Relaxed structures: Fm-3m K2S(111) on Fd-3m Si(111)

4 cells of K2S(111) on 7 of Si(111), with [1-10] along [2-31]; the film is strained by −2.5% and −2.5% in the plane and +2.4% along its normal. The learned potential PET-MAD placed the film on the substrate, for up to three pairs of terminations. DFT then relaxed up to 6 Å on each side of the interface, with the rest of the substrate held and the rest of the film rigid, and the same atoms of each slab alone.

The interface (7 H, 40 K, 20 S and 112 Si atoms), relaxed in r2SCAN+rVV10:
179
Lattice="-1.9202 9.9774 0 -7.6806 -6.6516 0 0 0 60.48" pbc="T T F"
H -5.749 -3.32 6.531
H -7.669 0.006 6.531
H -3.829 0.006 6.531
H -9.589 3.332 6.531
H -5.749 3.332 6.531
H -1.909 3.332 6.531
H -3.829 6.657 6.531
Si -5.752 -3.322 8.024
Si -7.672 0.004 8.024
Si -3.832 0.004 8.024
Si -9.592 3.33 8.024
Si -5.752 3.33 8.024
Si -1.911 3.33 8.024
Si -3.832 6.655 8.024
Si -7.673 -2.215 8.78
Si -3.833 -2.215 8.78
Si -5.753 1.111 8.78
Si -1.913 1.111 8.78
Si -7.673 4.437 8.78
Si -3.833 4.437 8.78
Si -1.912 7.763 8.78
Si -7.671 -2.214 11.13
Si -3.831 -2.214 11.13
Si -5.751 1.112 11.13
Si -1.911 1.112 11.13
Si -7.671 4.438 11.13
Si -3.831 4.438 11.13
Si -1.911 7.764 11.13
Si -7.671 -4.431 11.909
Si -5.751 -1.106 11.909
Si -1.911 -1.106 11.909
Si -7.671 2.22 11.909
Si -3.831 2.22 11.909
Si -5.751 5.546 11.909
Si -1.91 5.546 11.909
Si -7.681 -4.434 14.256
Si -5.76 -1.109 14.256
Si -1.92 -1.109 14.256
Si -7.681 2.217 14.256
Si -3.84 2.217 14.256
Si -5.76 5.543 14.256
Si -1.92 5.543 14.256
Si -5.76 -3.326 15.04
Si -7.681 0 15.04
Si -3.84 0 15.04
Si 0 0 15.04
Si -5.76 3.326 15.04
Si -1.92 3.326 15.04
Si -3.84 6.652 15.04
Si -5.76 -3.326 17.391
Si -7.681 0 17.391
Si -3.84 0 17.391
Si 0 0 17.391
Si -5.76 3.326 17.391
Si -1.92 3.326 17.391
Si -3.84 6.652 17.391
Si -7.681 -2.217 18.175
Si -3.84 -2.217 18.175
Si -5.76 1.109 18.175
Si -1.92 1.109 18.175
Si -7.681 4.434 18.175
Si -3.84 4.434 18.175
Si -1.92 7.76 18.175
Si -7.681 -2.217 20.527
Si -3.84 -2.217 20.527
Si -5.76 1.109 20.527
Si -1.92 1.109 20.527
Si -7.681 4.434 20.527
Si -3.84 4.434 20.527
Si -1.92 7.76 20.527
Si -7.681 -4.434 21.311
Si -5.76 -1.109 21.311
Si -1.92 -1.109 21.311
Si -7.681 2.217 21.311
Si -3.84 2.217 21.311
Si -5.76 5.543 21.311
Si -1.92 5.543 21.311
Si -7.681 -4.434 23.663
Si -5.76 -1.109 23.663
Si -1.92 -1.109 23.663
Si -7.681 2.217 23.663
Si -3.84 2.217 23.663
Si -5.76 5.543 23.663
Si -1.92 5.543 23.663
Si -5.76 -3.326 24.447
Si -7.681 0 24.447
Si -3.84 0 24.447
Si 0 0 24.447
Si -5.76 3.326 24.447
Si -1.92 3.326 24.447
Si -3.84 6.652 24.447
Si -5.763 -3.329 26.83
Si -7.68 -0.011 26.807
Si -3.848 -0.014 26.81
Si 0 0.003 26.802
Si -5.776 3.325 26.813
Si -1.912 3.322 26.812
Si -3.854 6.654 26.807
Si -7.688 -2.214 27.628
Si -3.839 -2.217 27.629
Si -5.762 1.108 27.59
Si -1.93 1.096 27.585
Si -7.691 4.42 27.622
Si -3.839 4.425 27.564
Si -1.923 7.757 27.555
Si -3.925 4.49 29.949
Si -7.548 -2.232 30.01
Si -3.944 -2.248 30.008
Si -5.768 0.968 29.977
Si -1.803 1.158 29.976
Si -7.71 4.515 30.009
Si -1.92 7.779 29.959
Si -3.833 2.209 30.181
Si -1.891 5.501 30.33
Si -1.979 -1.097 30.488
Si -7.637 2.241 30.504
Si -5.796 5.534 30.844
Si -7.66 -4.38 30.938
Si -5.733 -1.124 31.053
K -8.131 -1.56 33.579
K -4.399 1.843 33.551
K -9.143 3.581 33.602
K -5.373 6.928 33.74
S -2.43 -0.329 34.827
S -7.265 1.326 34.789
S -3.386 4.628 34.85
S -6.282 -3.686 35.02
K -5.341 -0.872 35.945
K -2.435 7.399 35.92
K -1.498 2.421 35.962
K -6.261 4.068 35.952
K -6.293 -3.685 38.134
K -2.445 -0.36 38.072
K -7.261 1.313 38.072
K -3.406 4.636 38.078
S -5.332 -0.91 39.203
S -1.491 2.416 39.203
S -6.292 4.079 39.203
S -2.451 7.404 39.203
K -8.212 -1.465 40.324
K -4.372 1.861 40.324
K -9.172 3.524 40.324
K -5.332 6.85 40.324
K -5.33 -0.91 42.439
K -1.49 2.416 42.439
K -6.29 4.079 42.439
K -2.45 7.404 42.439
S -8.212 -1.464 43.557
S -4.372 1.861 43.557
S -9.172 3.524 43.557
S -5.332 6.85 43.557
K -6.292 -3.682 44.678
K -2.451 -0.356 44.678
K -7.252 1.307 44.678
K -3.411 4.633 44.678
K -8.211 -1.464 46.793
K -4.37 1.861 46.793
K -9.171 3.524 46.793
K -5.33 6.85 46.793
S -6.292 -3.682 47.911
S -2.451 -0.356 47.911
S -7.252 1.307 47.911
S -3.411 4.633 47.911
K -5.332 -0.91 49.009
K -1.492 2.416 49.009
K -6.292 4.079 49.009
K -2.452 7.404 49.009
K -6.279 -3.672 51.109
K -2.438 -0.346 51.109
K -7.239 1.317 51.109
K -3.398 4.642 51.109
S -5.32 -0.901 52.242
S -1.48 2.425 52.242
S -6.281 4.088 52.242
S -2.44 7.414 52.242
K -8.205 -1.457 53.376
K -4.365 1.868 53.376
K -9.165 3.531 53.376
K -5.325 6.857 53.376

The strained slab of Fm-3m K2S(111) alone (40 K and 20 S atoms), relaxed in r2SCAN+rVV10:
60
Lattice="-1.9202 9.9774 0 -7.6806 -6.6516 0 0 0 33.6" pbc="T T F"
K -8.235 -1.502 6.975
K -4.397 1.825 6.976
K -9.195 3.487 6.98
K -5.352 6.816 6.98
S -6.312 -3.719 8.119
S -2.473 -0.395 8.122
S -7.274 1.266 8.118
S -3.437 4.592 8.111
K -5.353 -0.947 9.256
K -1.515 2.377 9.255
K -6.312 4.042 9.254
K -2.471 7.364 9.255
K -2.472 -0.395 11.35
K -3.431 4.596 11.345
K -6.311 -3.717 11.35
K -7.27 1.269 11.35
S -5.351 -0.946 12.452
S -1.51 2.38 12.452
S -6.311 4.043 12.452
S -2.47 7.368 12.452
K -8.231 -1.501 13.573
K -4.391 1.825 13.573
K -9.191 3.488 13.573
K -5.351 6.814 13.573
K -5.349 -0.946 15.688
K -1.509 2.38 15.688
K -6.31 4.043 15.688
K -2.469 7.368 15.688
S -8.231 -1.5 16.806
S -4.391 1.825 16.806
S -9.191 3.488 16.806
S -5.351 6.814 16.806
K -6.311 -3.718 17.927
K -2.47 -0.392 17.927
K -7.271 1.271 17.927
K -3.43 4.596 17.927
K -8.23 -1.5 20.042
K -4.389 1.825 20.042
K -9.19 3.488 20.042
K -5.349 6.814 20.042
S -6.311 -3.718 21.16
S -2.47 -0.392 21.16
S -7.271 1.271 21.16
S -3.43 4.597 21.16
K -5.351 -0.946 22.258
K -1.511 2.38 22.258
K -6.311 4.043 22.258
K -2.471 7.368 22.258
K -6.298 -3.708 24.358
K -2.457 -0.382 24.358
K -7.258 1.28 24.358
K -3.417 4.606 24.358
S -5.34 -0.937 25.491
S -1.499 2.389 25.491
S -6.3 4.052 25.491
S -2.459 7.378 25.491
K -8.224 -1.494 26.625
K -4.384 1.832 26.625
K -9.184 3.495 26.625
K -5.344 6.821 26.625
